Relaxed structures: I-42d CaGeN2(001) on P-4m2 InGaP2(001) [zincblende (100)]

1 cell of CaGeN2(001) on 2 of InGaP2(001), with [010] along [110]; the film is strained by +3.7% and +3.7% in the plane and −4.8% along its normal. The learned potential PET-MAD placed the film on the substrate, for up to three pairs of terminations. DFT then relaxed up to 6 Å on each side of the interface, with the rest of the substrate held and the rest of the film rigid, and the same atoms of each slab alone.

The strained slab of I-42d CaGeN2(001) alone (11 Ca, 11 Ge and 22 N atoms), relaxed in r2SCAN+rVV10:
44
Lattice="3.9847 3.9847 0 -3.9847 3.9847 0 0 0 32" pbc="T T F"
N -2.028 2.812 7.141
Ca -0.019 5.954 7.533
Ge -0.517 2.161 7.699
N -0.335 0.468 8.438
N 0.368 3.628 8.418
Ge 2.007 3.959 9.242
Ca -2.12 3.955 9.289
N -1.576 6.254 9.964
N 1.685 5.534 10.232
Ca -0.017 1.977 10.938
Ge -0.001 5.926 10.949
N -0.372 4.298 11.814
N 0.31 7.612 11.765
Ge -2.03 3.976 12.635
Ca 1.956 3.975 12.634
N 1.624 1.65 13.479
N -1.699 2.318 13.479
Ge -0.038 1.983 14.317
Ca -0.037 5.968 14.316
N 0.295 3.645 15.157
N 3.614 4.306 15.156
Ca -2.029 3.975 15.997
Ge 1.955 3.976 15.998
N 2.286 2.318 16.842
N 1.624 5.635 16.841
Ca -0.037 1.984 17.679
Ge -0.038 5.968 17.68
N -0.371 4.306 18.519
N 0.295 7.63 18.52
Ge -2.03 3.976 19.36
Ca 1.956 3.975 19.36
N 1.61 1.631 20.246
N -1.704 2.311 20.168
Ge -0.083 1.947 21.043
Ca -0.033 5.954 21.044
N 3.505 4.247 21.768
N 0.237 3.522 22.03
Ge 1.923 3.931 22.745
Ca -2.041 4.085 22.706
N 1.584 5.575 23.56
N -1.573 6.292 23.584
Ge 0.13 6.473 24.288
Ca -0.065 1.967 24.468
N -3.179 3.979 24.87

The interface (11 Ca, 8 Ga, 11 Ge, 8 In, 22 N and 16 P atoms), relaxed in r2SCAN+rVV10:
76
Lattice="3.9847 3.9847 0 -3.9847 3.9847 0 0 0 53.76" pbc="T T F"
In -0.005 0.008 6.706
P -0.003 2.363 7.042
P -0.003 5.621 7.043
Ga 1.988 1.993 8.434
Ga 1.987 5.978 8.433
P -2.006 3.985 9.766
P 2.007 3.985 9.766
In 0 0 11.313
In 0 3.985 11.313
P 0 1.992 12.861
P 0 5.977 12.861
Ga -1.992 1.992 14.167
Ga 1.992 1.992 14.167
P -1.992 3.985 15.474
P 1.992 3.985 15.474
In 0 0 17.022
In 0 3.985 17.022
P 0 1.992 18.57
P 0 5.977 18.57
Ga -1.992 1.992 19.877
Ga 1.992 1.992 19.877
P -1.992 3.985 21.183
P 1.992 3.985 21.183
In 0 0 22.731
In 0 3.985 22.731
P 0.006 2.017 24.273
P 0.013 5.947 24.285
Ga -1.958 2.003 25.614
Ga 1.984 1.987 25.599
P -2.399 3.973 26.892
P 2.329 3.956 27.02
In -0.055 4.232 27.457
N 0.072 4.696 29.492
Ca -2.07 4.059 29.836
Ge 1.778 4.165 29.782
N -1.501 1.694 30.576
N 1.821 2.532 30.676
Ge 0.131 2.047 31.411
Ca 0.02 5.903 31.526
N -3.447 4.298 32.092
N -0.199 3.553 32.473
Ge -1.906 3.953 33.135
Ca 2.1 3.963 33.089
N -2.301 2.313 33.965
N -1.603 5.631 33.963
Ca 0.047 2.002 34.822
Ge 0.047 5.988 34.823
N 0.378 4.33 35.667
N -0.284 7.646 35.666
Ca -1.945 3.995 36.504
Ge 2.039 3.995 36.504
N -1.613 1.672 37.345
N 1.706 2.333 37.344
Ge 0.047 2.003 38.185
Ca 0.048 5.986 38.185
N -0.284 3.661 39.029
N -3.607 4.33 39.03
Ge -1.946 3.995 39.867
Ca 2.039 3.995 39.867
N -2.279 2.333 40.707
N -1.613 5.657 40.708
Ca 0.047 2.002 41.547
Ge 0.047 5.988 41.548
N 0.372 4.323 42.355
N -0.298 7.627 42.434
Ca -1.941 3.981 43.231
Ge 1.994 3.959 43.231
N 1.597 2.273 43.956
N 2.314 5.534 44.218
Ge 0.015 1.958 44.933
Ca 0.035 6.097 44.893
N -0.324 3.601 45.748
N -3.481 4.319 45.772
Ge -1.778 4.5 46.476
Ca 2.012 3.978 46.655
N -1.102 5.99 47.058
